Relaxed structures: P4/mmm FePt(100) on Cmcm DyCl3(010)

3 cells of FePt(100) on 1 of DyCl3(010), with [001] along [100]; the film is strained by +3.4% and +1.8% in the plane and −2.9% along its normal. The learned potential PET-MAD placed the film on the substrate, for up to three pairs of terminations. DFT then relaxed up to 6 Å on each side of the interface, with the rest of the substrate held and the rest of the film rigid, and the same atoms of each slab alone.

The interface (24 Cl, 8 Dy, 15 Fe and 15 Pt atoms), relaxed in r2SCAN+rVV10:
62
Lattice="3.7769 0 0 0 8.4633 0 0 0 50.4" pbc="T T F"
Cl 1.888 2.116 7.653
Cl 0 4.809 8.386
Cl 0 7.885 8.385
Dy 0 2.116 9.499
Dy 1.887 6.348 9.718
Cl 1.889 0.564 10.808
Cl 1.889 3.667 10.809
Cl 0 6.349 11.565
Cl 0 2.116 13.572
Cl 1.888 4.795 14.301
Cl 1.888 7.9 14.301
Dy 1.888 2.116 15.428
Dy 0 6.348 15.589
Cl 0 0.564 16.716
Cl 0 3.668 16.716
Cl 1.888 6.348 17.445
Cl 1.888 2.116 19.472
Cl 0 4.795 20.2
Cl 0 7.9 20.2
Dy 0 2.116 21.327
Dy 1.888 6.348 21.488
Cl 1.888 0.564 22.615
Cl 1.888 3.668 22.615
Cl 0 6.348 23.344
Cl 0.074 2.122 25.357
Cl 1.963 4.778 26.05
Cl 1.963 7.917 26.053
Dy 1.962 2.117 27.213
Dy 0.081 6.347 27.305
Cl 0.074 0.561 28.506
Cl 0.074 3.67 28.508
Cl 1.983 6.345 29.149
Fe 3.317 0.701 31.863
Fe 3.317 3.528 31.863
Fe 3.312 6.346 31.89
Pt 1.431 2.114 32.834
Pt 1.424 4.934 32.858
Pt 1.424 7.758 32.858
Fe 3.318 0.704 34.287
Fe 3.318 3.525 34.287
Fe 3.316 6.346 34.3
Pt 1.428 2.115 35.602
Pt 1.431 4.935 35.611
Pt 1.431 7.757 35.611
Fe 3.32 0.704 36.993
Fe 3.32 3.525 36.993
Fe 3.32 6.346 36.993
Pt 1.432 2.115 38.318
Pt 1.432 4.936 38.318
Pt 1.432 7.757 38.318
Fe 3.32 0.704 39.642
Fe 3.32 3.525 39.642
Fe 3.32 6.346 39.642
Pt 1.432 2.115 40.966
Pt 1.432 4.936 40.966
Pt 1.432 7.757 40.966
Fe 3.32 0.704 42.29
Fe 3.32 3.525 42.29
Fe 3.32 6.346 42.29
Pt 1.432 2.115 43.614
Pt 1.432 4.936 43.614
Pt 1.432 7.757 43.614

The strained slab of P4/mmm FePt(100) alone (15 Fe and 15 Pt atoms), relaxed in r2SCAN+rVV10:
30
Lattice="3.7769 0 0 0 8.4633 0 0 0 25.6" pbc="T T F"
Fe 3.41 0.743 7.004
Fe 3.41 3.563 7.004
Fe 3.41 6.385 7.004
Pt 1.522 2.153 7.99
Pt 1.522 4.974 7.99
Pt 1.522 7.795 7.99
Fe 3.409 0.742 9.434
Fe 3.409 3.564 9.434
Fe 3.409 6.385 9.434
Pt 1.521 2.154 10.752
Pt 1.521 4.975 10.752
Pt 1.521 7.796 10.752
Fe 3.409 0.743 12.138
Fe 3.409 3.564 12.138
Fe 3.409 6.385 12.138
Pt 1.521 2.154 13.462
Pt 1.521 4.975 13.462
Pt 1.521 7.796 13.462
Fe 3.409 0.743 14.786
Fe 3.409 3.564 14.786
Fe 3.409 6.385 14.786
Pt 1.521 2.154 16.11
Pt 1.521 4.975 16.11
Pt 1.521 7.796 16.11
Fe 3.409 0.743 17.434
Fe 3.409 3.564 17.434
Fe 3.409 6.385 17.434
Pt 1.521 2.154 18.758
Pt 1.521 4.975 18.758
Pt 1.521 7.796 18.758

The interface (24 Cl, 8 Dy, 15 Fe and 15 Pt atoms), relaxed in r2SCAN+rVV10:
62
Lattice="3.7769 0 0 0 8.4633 0 0 0 50.4" pbc="T T F"
Cl 1.888 2.116 7.514
Cl 0 4.809 8.246
Cl 0 7.885 8.245
Dy 0 2.116 9.359
Dy 1.887 6.348 9.579
Cl 1.889 0.564 10.668
Cl 1.889 3.667 10.669
Cl 0 6.349 11.425
Cl 0 2.116 13.433
Cl 1.888 4.795 14.161
Cl 1.888 7.9 14.161
Dy 1.888 2.116 15.288
Dy 0 6.348 15.449
Cl 0 0.564 16.576
Cl 0 3.668 16.576
Cl 1.888 6.348 17.305
Cl 1.888 2.116 19.332
Cl 0 4.795 20.061
Cl 0 7.9 20.061
Dy 0 2.116 21.188
Dy 1.888 6.348 21.349
Cl 1.888 0.564 22.476
Cl 1.888 3.668 22.476
Cl 0 6.348 23.204
Cl 0.002 2.113 25.231
Cl 1.885 4.742 25.786
Cl 1.885 7.948 25.786
Dy 3.773 6.345 26.932
Dy 1.89 2.114 27.101
Cl 3.765 0.525 28.318
Cl 3.765 3.704 28.318
Cl 1.895 6.346 28.75
Pt 2.902 0.711 30.982
Pt 2.902 3.522 30.982
Pt 2.876 6.348 31.048
Fe 1.002 2.116 32.249
Fe 1.005 4.892 32.288
Fe 1.005 7.804 32.288
Pt 2.878 0.712 33.629
Pt 2.878 3.521 33.629
Pt 2.924 6.348 33.649
Fe 0.998 2.116 34.997
Fe 1.005 4.935 34.991
Fe 1.005 7.761 34.991
Pt 2.891 0.706 36.312
Pt 2.891 3.527 36.312
Pt 2.891 6.348 36.312
Fe 1.002 2.116 37.636
Fe 1.002 4.937 37.636
Fe 1.002 7.758 37.636
Pt 2.891 0.706 38.961
Pt 2.891 3.527 38.961
Pt 2.891 6.348 38.961
Fe 1.002 2.116 40.285
Fe 1.002 4.937 40.285
Fe 1.002 7.758 40.285
Pt 2.891 0.706 41.609
Pt 2.891 3.527 41.609
Pt 2.891 6.348 41.609
Fe 1.002 2.116 42.933
Fe 1.002 4.937 42.933
Fe 1.002 7.758 42.933

The strained slab of P4/mmm FePt(100) alone (15 Fe and 15 Pt atoms), relaxed in r2SCAN+rVV10:
30
Lattice="3.7769 0 0 0 8.4633 0 0 0 25.6" pbc="T T F"
Pt 2.883 0.706 6.844
Pt 2.883 3.527 6.844
Pt 2.883 6.348 6.844
Fe 0.995 2.116 8.08
Fe 0.995 4.937 8.08
Fe 0.995 7.758 8.08
Pt 2.884 0.705 9.473
Pt 2.884 3.526 9.473
Pt 2.884 6.347 9.473
Fe 0.996 2.116 10.817
Fe 0.996 4.937 10.817
Fe 0.996 7.758 10.817
Pt 2.884 0.705 12.138
Pt 2.884 3.526 12.138
Pt 2.884 6.347 12.138
Fe 0.995 2.116 13.462
Fe 0.995 4.937 13.462
Fe 0.995 7.758 13.462
Pt 2.884 0.705 14.786
Pt 2.884 3.526 14.786
Pt 2.884 6.347 14.786
Fe 0.995 2.116 16.11
Fe 0.995 4.937 16.11
Fe 0.995 7.758 16.11
Pt 2.884 0.705 17.434
Pt 2.884 3.526 17.434
Pt 2.884 6.347 17.434
Fe 0.995 2.116 18.758
Fe 0.995 4.937 18.758
Fe 0.995 7.758 18.758
